Relaxed structures from a DFT study of an extra H atom in amorphous Ti42Si8N50

They can include metastable forms, forms that only their symmetry keeps from distorting, and reference structures, such as a clean host or a free molecule. Many lattices were held, and may come from another functional. Learned potentials proposed many of the starting structures, and made any amorphous part.

A cell of the glass with one added H atom (1 H, 60 N, 10 Si and 50 Ti atoms), relaxed in r2SCAN:
121
Lattice="10.8807 0.1885 0.086 0.1852 11.195 0.2842 0.0834 0.2838 10.9166" pbc="T T T"
N 0.959 0.724 0.131
N 8.472 1.492 0.144
Ti 6.758 4.559 0.271
Si 6.001 9.132 0.34
Ti 1.235 2.597 0.56
Ti 0.896 9.757 0.584
N 10.082 6.992 0.687
N 6.251 10.848 0.734
N 5.84 2.889 0.964
Ti 3.225 8.497 1.013
Ti 9.369 2.896 1.303
Si 4.867 6.549 1.294
N 8.318 4.563 1.573
N 3.123 6.518 1.558
Ti 0.954 6.878 1.553
N 3.866 0.441 1.71
N 3.002 3.327 1.727
N 5.354 8.175 1.672
N 10.077 10.302 1.763
Ti 9.173 8.258 1.965
Ti 8.429 11.304 1.988
N 0.189 3.047 2.263
N 1.998 9.346 2.3
N 5.343 5.427 2.433
Ti 6.877 2.957 2.598
N 7.545 9.558 2.613
N 8.557 1.855 2.837
Ti 3.225 4.915 2.762
Ti 5.895 10.932 2.829
Ti 3.97 1.991 2.877
Si 0.389 4.666 2.907
Si 8.375 5.284 3.17
N 8.099 6.971 3.157
N 10.806 7.629 3.186
Ti 0.248 9.595 3.295
Ti 3.222 10.448 3.335
Ti 6.43 8.13 3.388
N 0.262 0.406 3.71
N 5.73 1.511 3.685
Ti 10.179 2.312 3.929
N 7.148 4.414 4.059
N 9.812 4.838 4.104
N 1.687 5.07 4.108
Si 5.625 5.27 4.107
N 4.904 9.676 4.12
Si 8.314 9.827 4.234
N 3.01 0.902 4.26
N 4.341 4.107 4.437
Ti 7.649 1.058 4.477
Si 1.433 1.003 4.81
Ti 1.217 7.14 4.76
Ti 9.395 7.453 4.795
N 5.681 6.756 4.996
N 0.994 2.644 5.174
N 0.239 8.958 5.223
Ti 4.695 0.233 5.331
Ti 5.62 2.781 5.483
Ti 2.812 3.522 5.591
N 9.141 1.834 5.697
Ti 4.494 8.546 5.692
Ti 10.23 10.949 5.693
Ti 8.422 4.188 5.848
Ti 0.438 4.612 5.761
N 2.743 7.609 5.79
N 6.519 0.958 6.136
N 8.204 6.259 6.155
N 0.999 0.203 6.319
N 10.898 6.712 6.315
Ti 1.941 9.388 6.383
N 6.699 3.916 6.547
Si 6.63 6.894 6.485
N 4.059 2.07 6.642
Ti 7.39 10.089 6.574
N 6.172 8.556 6.822
Ti 10.723 2.224 6.904
N 3.77 9.977 7.004
N 2.186 4.598 7.131
Ti 10.248 8.56 7.101
Ti 2.773 0.583 7.385
Ti 8.229 1.004 7.444
N 10.082 4.073 7.409
N 9.317 10.35 7.416
Ti 1.843 6.666 7.624
Ti 9.562 5.991 7.753
Ti 5.609 1.287 7.943
H 1.617 2.216 7.885
N 1.093 8.631 8.034
N 6.167 6.318 8.061
Ti 3.461 3.24 8.338
Ti 5.306 9.716 8.305
Ti 6.607 4.256 8.406
Ti 0.277 10.579 8.385
N 9.995 1.443 8.586
N 9.014 7.821 8.568
N 6.982 10.773 8.572
N 7.208 2.284 8.691
N 3.456 7.147 8.677
Ti 0.83 4.128 8.821
N 0.338 5.956 9.099
Si 4.788 6.212 9.122
N 4.746 4.484 9.191
Ti 2.752 8.973 9.241
Ti 8.966 3.074 9.342
Ti 8.556 9.613 9.254
N 8.208 5.056 9.46
Ti 7.469 6.999 9.543
Si 1.885 0.362 9.607
N 4.68 1.909 9.689
Ti 10.991 8.075 9.839
N 2.338 3.525 9.943
N 10.251 9.985 10.169
N 4.604 9.484 10.279
Ti 10.069 0.744 10.451
Ti 6.611 1.797 10.572
N 10.569 3.768 10.568
N 7.439 8.686 10.583
Ti 9.718 5.58 10.721
N 5.613 6.45 10.677
N 1.732 8.285 10.823
Ti 4.158 3.402 10.859
Ti 4.354 11.483 10.986

A cell of the glass with one added H atom (1 H, 60 N, 10 Si and 50 Ti atoms), relaxed in r2SCAN:
121
Lattice="11.0318 0.0463 0.2321 0.0464 11.0283 -0.0141 0.2326 -0.0146 11.0968" pbc="T T T"
N 0.04 0.992 0.064
Ti 2.094 1.365 0.333
N 0.704 9.13 0.481
Ti 2.763 9.286 0.541
N 4.335 1.679 0.635
Ti 6.627 1.607 1.016
Ti 6.143 5.248 0.98
N 2.321 7.064 0.987
N 8.572 2.128 1.319
Si 8.678 5.96 1.304
Ti 10.676 2.669 1.518
N 9.328 7.647 1.473
N 1.713 2.944 1.6
Si 5.798 8.371 1.591
Ti 0.243 10.719 1.767
N 2.295 0.069 1.921
N 4.162 8.993 1.918
N 9.208 10.409 1.904
Ti 3.585 3.537 2.122
N 5.435 6.654 2.089
Ti 0.757 7.951 2.192
Ti 4.252 0.56 2.376
Ti 3.537 7.082 2.396
N 5.675 3.922 2.527
Si 8.698 8.885 2.503
N 6.283 0.902 2.774
N 6.957 8.81 2.856
Ti 8.72 1.015 3.036
Ti 1.706 1.713 3.101
Si 9.683 4.874 3.078
N 10.71 1.41 3.341
N 0.505 9.478 3.301
N 3.268 5.08 3.353
Ti 2.657 9.571 3.437
N 3.722 2.079 3.544
Ti 5.264 5.313 3.86
N 2.507 7.69 3.911
Ti 5.667 2.572 4.048
N 9.018 8.191 4.147
N 4.349 10.371 4.06
Si 8.177 3.513 4.225
Si 7.282 7.921 4.329
Ti 6.257 10.683 4.332
Si 10.207 6.786 4.375
Ti 1.929 5.935 4.545
Ti 0.606 10.95 4.575
N 8.177 0.19 4.66
N 6.576 6.459 4.81
Ti 2.943 3.382 4.98
N 0.893 4.232 4.971
N 1.682 1.633 5.256
Ti 3.501 0.581 5.391
N 5.01 3.987 5.476
N 2.047 9.906 5.536
Ti 10.866 2.695 5.582
N 6.858 9.058 5.577
N 5.682 1.045 5.655
N 8.838 3.354 5.863
Ti 8.823 9.863 5.905
Ti 7.641 1.538 6.087
N 10.349 0.104 6.187
Ti 6.969 4.7 6.176
Ti 2.943 8.218 6.154
N 2.277 6.336 6.44
Si 9.82 6.827 6.729
Ti 6.288 7.376 6.661
Ti 4.031 5.266 6.795
Ti 1.092 4.566 6.906
Ti 4.905 2.464 6.976
N 8.154 6.416 6.989
Ti 0.651 9.764 7.016
N 2.907 3.582 7.1
N 10.02 8.549 7.065
N 4.605 8.464 7.222
N 3.59 0.802 7.396
Ti 1.851 1.784 7.362
Ti 6.245 9.908 7.365
N 8.039 10.861 7.534
N 6.911 2.754 7.618
N 10.999 2.824 7.59
N 5.771 5.652 7.655
Ti 8.985 3.26 7.837
N 10.826 5.933 7.829
Ti 9.81 0.661 7.995
N 1.963 8.675 8.014
N 0.746 0.315 8.236
Ti 1.558 6.816 8.271
Ti 8.85 8.969 8.649
N 6.835 8.394 8.687
Ti 3.695 9.608 8.69
Ti 7.704 6.434 8.93
Ti 7.163 1.027 8.99
Ti 6.423 4.151 8.976
N 5.448 10.842 8.964
Ti 2.943 3.995 9.078
N 4.73 3.037 9.199
N 8.473 4.611 9.222
Ti 4.976 6.993 9.163
Ti 3.941 1.167 9.303
N 3.186 6.056 9.301
N 9.118 1.86 9.515
N 2.186 2.282 9.53
N 9.238 7.297 9.616
Ti 11.235 2.366 9.702
Ti 10.29 5.449 9.769
N 9.963 9.912 9.879
Ti 0.849 10.453 9.997
N 0.695 6.671 10.142
N 6.143 5.958 10.244
N 4.377 8.577 10.167
Ti 6.212 9.514 10.226
N 2.849 10.747 10.192
Si 2.186 6.103 10.748
Ti 8.714 3.341 10.779
N 7.214 0.143 10.91
N 6.678 3.3 10.933
N 10.652 3.829 10.939
Ti 10.413 8.129 10.897
Si 4.938 3.169 10.953
H 2.088 4.623 10.999
Ti 9.255 0.43 11.126

A cell of the glass with one added H atom (1 H, 60 N, 10 Si and 50 Ti atoms), relaxed in r2SCAN:
121
Lattice="10.9199 -0.0631 -0.1661 -0.0587 11.1016 -0.22 -0.1709 -0.229 10.987" pbc="T T T"
Ti 4.494 0.033 -0.055
N 7.614 5.726 0.004
N 8.046 8.724 0.025
Ti 0.683 3.628 0.179
Ti 1.05 6.608 0.155
Ti 9.372 10.223 0.366
N 6.564 0.428 0.557
N 10.15 6.673 0.674
N 4.293 9.418 0.825
Ti 6.37 9.531 0.872
N 0.319 9.971 0.946
Ti 3.319 5.068 0.96
N 9.696 3.726 1.142
Ti 7.499 3.88 1.064
Ti 2.09 0.074 1.236
Ti 5.915 5.95 1.207
Ti 8.332 7.152 1.196
N 4.963 3.555 1.347
N 9.499 0.804 1.416
N 2.139 7.863 1.388
N 1.345 5.093 1.562
N 3.917 0.846 1.728
Ti 3.044 2.563 1.72
N 6.357 7.775 1.917
Ti 4.134 7.814 1.967
Ti 5.744 1.553 2.054
N 1.287 1.728 2.112
Si 9.382 2.346 2.103
Ti 10.458 5.297 2.211
Si 1.014 8.875 2.168
N 7.697 2.296 2.514
N 6.89 4.915 2.643
N 4.092 5.884 2.658
Ti 8.048 0.127 2.775
Ti 4.138 10.417 2.791
N 6.121 10.693 2.833
Ti 0.088 0.371 2.962
N 1.875 10.193 2.975
N 9.331 6.867 3.233
Ti 5.069 4.167 3.284
N 9.273 9.978 3.283
Ti 2.197 5.152 3.397
Si 10.13 8.458 3.516
N 3.088 3.374 3.565
N 10.084 2.067 3.667
Ti 6.334 8.806 3.678
N 4.305 8.598 3.753
N 5.653 2.346 4.047
Ti 1.215 2.603 4.127
Ti 7.785 5.786 4.078
Si 7.439 2.593 4.286
N 0.38 4.596 4.257
Ti 4.376 6.711 4.543
N 6.418 7.038 4.629
Si 2.11 10.665 4.638
N 3.779 0.202 4.859
N 2.27 6.346 4.906
Ti 5.83 0.547 4.977
N 0.732 0.501 5.128
Ti 10.483 6.365 5.105
Ti 9.46 0.681 5.202
Ti 9.812 3.51 5.193
Ti 4.066 2.728 5.446
N 4.797 4.636 5.58
N 6.363 9.782 5.604
Ti 4.271 9.395 5.676
H 8.731 6.732 5.777
N 2.163 2.837 5.925
N 2.149 9.458 5.9
Si 6.574 4.446 6.009
Ti 1.44 4.628 6.146
Ti -0.004 9.446 6.264
Ti 2.303 7.421 6.404
N 9.077 10.204 6.384
N 4.366 7.533 6.464
Ti 6.348 7.628 6.451
N 5.324 1.734 6.683
N 10.471 4.914 6.674
N 0.265 7.675 6.74
N 9.816 1.989 6.755
Ti 0.98 1.556 6.893
Si 7.424 10.243 6.924
Ti 7.744 2.384 7.101
Ti 8.567 5.458 7.227
Ti 4.444 5.708 7.267
N 6.519 5.812 7.385
N 2.277 5.791 7.588
N 4.45 10.215 7.635
N 2.708 1.061 7.81
N 0.474 10.62 7.843
Si 4.446 0.881 7.859
Ti 2.381 10.266 7.858
N 6.884 8.927 8.053
Ti 9.7 0.364 8.207
N 7.554 0.589 8.151
Ti 10.343 3.383 8.202
Ti 0.26 6.42 8.301
N 8.468 3.934 8.56
N 9.218 6.683 8.676
Si 5.282 9.209 8.86
N 4.512 4.625 8.972
Ti 2.386 4.601 9.182
N 4.419 7.727 9.204
Ti 8.392 8.364 9.185
Ti 6.648 4.707 9.278
N 9.397 10.013 9.438
N 4.727 1.279 9.517
N 0.188 1.924 9.543
Ti 2.041 1.45 9.747
N 0.932 7.855 9.657
N 0.314 4.836 9.762
Ti 0.46 9.681 9.751
Ti 6.656 1.101 9.891
Si 4.494 6.195 10.041
N 2.327 10.454 9.982
Ti 9.258 5.284 10.104
N 6.692 2.947 10.288
Ti 4.649 3.119 10.347
N 2.789 6.074 10.409
Ti 2.802 8.319 10.444
N 2.531 3.138 10.76

A cell of the glass after its guest was taken out (60 N, 10 Si and 50 Ti atoms), relaxed in r2SCAN:
120
Lattice="10.9199 -0.0631 -0.1661 -0.0587 11.1016 -0.22 -0.1709 -0.229 10.987" pbc="T T T"
Ti 4.499 0.03 -0.049
N 7.621 5.743 0.005
N 8.04 8.731 0.023
Ti 0.678 3.632 0.179
Ti 1.056 6.595 0.15
Ti 9.378 10.218 0.361
N 6.558 0.428 0.56
N 10.161 6.682 0.678
N 4.294 9.419 0.833
Ti 6.371 9.535 0.889
N 0.323 9.97 0.943
Ti 3.329 5.069 0.964
N 9.709 3.708 1.117
Ti 7.549 3.9 1.064
Ti 2.09 0.07 1.232
Ti 5.926 5.958 1.206
Ti 8.349 7.164 1.197
N 9.504 0.794 1.418
N 4.928 3.539 1.354
N 2.145 7.863 1.389
N 1.349 5.082 1.557
N 3.917 0.851 1.736
Ti 3.032 2.563 1.718
N 6.366 7.773 1.936
Ti 5.741 1.565 2.047
Ti 4.134 7.815 1.978
N 1.279 1.721 2.11
Si 9.393 2.338 2.097
Ti 10.449 5.297 2.202
Si 1.018 8.874 2.166
N 7.704 2.292 2.497
N 6.859 4.885 2.63
N 4.083 5.886 2.668
Ti 8.05 0.123 2.774
Ti 4.14 10.422 2.797
N 6.123 10.694 2.841
Ti 0.092 0.363 2.966
N 1.875 10.193 2.979
Ti 5.058 4.173 3.292
N 9.349 6.876 3.262
N 9.275 9.986 3.295
Ti 2.187 5.163 3.393
Si 10.14 8.471 3.52
N 3.077 3.371 3.567
N 10.082 2.068 3.668
Ti 6.336 8.799 3.689
N 4.307 8.6 3.762
N 5.661 2.353 4.045
Ti 7.788 5.787 4.025
Ti 1.219 2.608 4.121
Si 7.447 2.582 4.264
N 0.393 4.553 4.268
Ti 4.378 6.708 4.552
Si 2.102 10.667 4.646
N 6.445 7.037 4.653
N 3.774 0.211 4.862
N 2.192 6.372 4.9
Ti 5.835 0.546 4.984
Ti 10.626 6.348 5.027
N 0.719 0.489 5.141
Ti 9.449 0.694 5.205
Ti 9.777 3.543 5.164
Ti 4.054 2.716 5.441
N 4.785 4.641 5.568
N 6.356 9.783 5.611
Ti 4.263 9.398 5.678
N 2.151 2.806 5.92
N 2.147 9.456 5.908
Si 6.573 4.476 5.984
Ti 1.44 4.609 6.173
Ti -0.019 9.439 6.262
Ti 2.292 7.423 6.414
N 9.072 10.211 6.386
N 4.351 7.528 6.465
Ti 6.326 7.646 6.468
N 5.324 1.742 6.686
N 9.806 1.996 6.746
N 10.466 4.929 6.658
N 0.234 7.661 6.719
Ti 0.973 1.559 6.918
Si 7.42 10.25 6.926
Ti 7.744 2.378 7.094
Ti 8.562 5.445 7.242
Ti 4.431 5.7 7.264
N 6.524 5.808 7.368
N 2.278 5.791 7.591
N 4.448 10.219 7.638
N 2.708 1.061 7.818
N 0.47 10.611 7.842
Si 4.446 0.885 7.863
Ti 2.38 10.266 7.859
N 6.881 8.934 8.06
Ti 9.697 0.363 8.214
N 7.553 0.593 8.158
Ti 10.354 3.379 8.202
Ti 0.26 6.423 8.308
N 8.457 3.953 8.536
N 9.218 6.684 8.659
Si 5.278 9.216 8.867
N 4.514 4.626 8.971
Ti 2.389 4.595 9.184
N 4.427 7.727 9.212
Ti 8.388 8.36 9.186
Ti 6.641 4.713 9.302
N 9.397 10.009 9.434
N 4.726 1.286 9.521
N 0.201 1.915 9.504
N 0.942 7.851 9.649
Ti 0.463 9.676 9.744
Ti 2.055 1.445 9.751
N 0.314 4.836 9.757
Ti 6.656 1.107 9.898
Si 4.497 6.192 10.042
N 2.328 10.448 9.983
Ti 9.265 5.279 10.114
N 6.703 2.95 10.309
Ti 4.653 3.123 10.355
N 2.793 6.072 10.408
Ti 2.807 8.316 10.446
N 2.53 3.136 10.754
